Relaxed crystal structures

Y4MgS7 (Cm), relaxed in r2SCAN:
{"group": "Cm", "cell": {"a": 12.59, "b": 3.804, "c": 11.486, "beta": 105.26}, "sites": [["Y", "2a", 0, 0, 0], ["Y", "2a", 0.1187, 0, 0.4375], ["Y", "2a", 0.307, 0, 0.2008], ["Y", "2a", 0.6927, 0, 0.7949], ["Mg", "2a", 0.8909, 0, 0.5845], ["S", "2a", 0.0381, 0, 0.7833], ["S", "2a", 0.2728, 0, 0.6514], ["S", "2a", 0.3395, 0, 0.9527], ["S", "2a", 0.5073, 0, 0.518], ["S", "2a", 0.6603, 0, 0.0577], ["S", "2a", 0.7489, 0, 0.3661], ["S", "2a", 0.9641, 0, 0.2214]]}

Y4MgO4S3 (R-3m), relaxed in r2SCAN:
{"group": "R-3m", "cell": {"a": 3.779, "c": 48.533}, "sites": [["Mg", "3a", 0, 0, 0], ["S", "3b", 0, 0, 0.5], ["S", "6c", 0, 0, 0.3633], ["Y", "6c", 0, 0, 0.7356], ["Y", "6c", 0, 0, 0.1281], ["O", "6c", 0, 0, 0.0809], ["O", "6c", 0, 0, 0.7828]]}

Y4MgO4Se3 (R-3m), relaxed in r2SCAN:
{"group": "R-3m", "cell": {"a": 3.839, "c": 50.226}, "sites": [["Mg", "3a", 0, 0, 0], ["Se", "3b", 0, 0, 0.5], ["Se", "6c", 0, 0, 0.3643], ["Y", "6c", 0, 0, 0.7375], ["Y", "6c", 0, 0, 0.1273], ["O", "6c", 0, 0, 0.082], ["O", "6c", 0, 0, 0.7827]]}

Ca4MgSe3F4 (R-3m), relaxed in r2SCAN:
{"group": "R-3m", "cell": {"a": 3.973, "c": 49.35}, "sites": [["Mg", "3a", 0, 0, 0], ["Se", "3b", 0, 0, 0.5], ["Se", "6c", 0, 0, 0.3642], ["Ca", "6c", 0, 0, 0.7342], ["Ca", "6c", 0, 0, 0.1305], ["F", "6c", 0, 0, 0.0834], ["F", "6c", 0, 0, 0.7812]]}

La4MgO4Te3 (R-3m), relaxed in r2SCAN:
{"group": "R-3m", "cell": {"a": 4.171, "c": 55.521}, "sites": [["Mg", "3a", 0, 0, 0], ["Te", "3b", 0, 0, 0.5], ["Te", "6c", 0, 0, 0.3635], ["La", "6c", 0, 0, 0.7385], ["La", "6c", 0, 0, 0.1255], ["O", "6c", 0, 0, 0.0828], ["O", "6c", 0, 0, 0.7812]]}

Mg5S3Cl4 (C2/m), no spin, relaxed in r2SCAN:
{"group": "C2/m", "cell": {"a": 12.295, "b": 3.65, "c": 10.987, "beta": 94.51}, "sites": [["Mg", "2a", 0, 0, 0], ["Mg", "4i", 0.5899, 0, 0.2907], ["Mg", "4i", 0.8537, 0, 0.4349], ["Cl", "4i", 0.6296, 0, 0.0657], ["Cl", "4i", 0.9472, 0, 0.2195], ["S", "4i", 0.22, 0, 0.3565], ["S", "2d", 0.5, 0, 0.5]]}

Mg5S3Cl4 (C2/m), relaxed in r2SCAN:
{"group": "C2/m", "cell": {"a": 12.3, "b": 3.649, "c": 10.985, "beta": 94.52}, "sites": [["Mg", "2a", 0, 0, 0], ["Mg", "4i", 0.5899, 0, 0.2906], ["Mg", "4i", 0.8537, 0, 0.4348], ["Cl", "4i", 0.6295, 0, 0.0656], ["Cl", "4i", 0.9472, 0, 0.2195], ["S", "4i", 0.2199, 0, 0.3565], ["S", "2d", 0.5, 0, 0.5]]}
